Computed properties of KAlHf2S5O (Amm2)

This crystal was built from RbAlHf2O6 (P4/mmm; itself a randomly generated crystal) by replacing 83.3% of the O by S in an ordered pattern, then replacing Rb by K.

Structure relaxed by PBE in the program VASP. Also run on that structure: the hybrid HSE06@PBE (GPAW) and mBJ (VASP). Relaxed separately: the machine-learned potential SevenNet-l3i5.

Computing times, on virtual CPUs of a shared server
Method | k-points | One run
PBE (VASP) | 4×4×5 | not given
mBJ (VASP) | 4×4×5 | not given
HSE06@PBE (GPAW) | 2×2×3 | 72 s on 4 CPUs
SevenNet-l3i5 | n/a | under 1 s on 1 CPU
One run is the wall time to compute the 10-atom cell from scratch, at fixed geometry with those k-points, plus any analysis of its bands, orbitals and charges, which differs between methods.

The HSE06@PBE k-mesh misses a band edge, which was reached by a step of 0.20 eV along the PBE bands. The formation energy's elemental references include the S8 molecule.

The crystal is orthorhombic (Amm2). Its primitive cell in POSCAR format:
KAlHf2S5O
1.0
6.8251 0.3979 0
0.3979 6.8251 0
0 0 4.9377
S O Al K Hf
5 1 1 1 2
Direct
0.5341 0.9385 0.5
0.7431 0.2574 0
0.2574 0.7431 0
0.9385 0.5341 0.5
0.2293 0.2293 0
0.8273 0.8273 0
0.0068 0.0068 0
0.45 0.45 0.5
0.9708 0.5428 0
0.5428 0.9708 0

Hf has 1 O at 2.07 and 5 S at 2.48 to 2.63 Å; Al has 1 O at 1.83 and 3 S at 2.27 to 2.34 Å.

Band gap (eV): PBE gives 1.07, HSE06@PBE gives 2.07, mBJ gives 1.79
Formation energy (eV/atom): PBE gives −1.511, SevenNet-l3i5 gives −1.553
Volume per atom (Å³): PBE gives 22.92, SevenNet-l3i5 gives 22.91
Harmonic-mean hole mass (m_e): PBE gives 0.88

In PBE the gap is indirect; the valence edge is mainly S p; the conduction edge is mainly Hf d and Al s.

At 0 K, SevenNet-l3i5 finds a vibration that is very soft or unstable.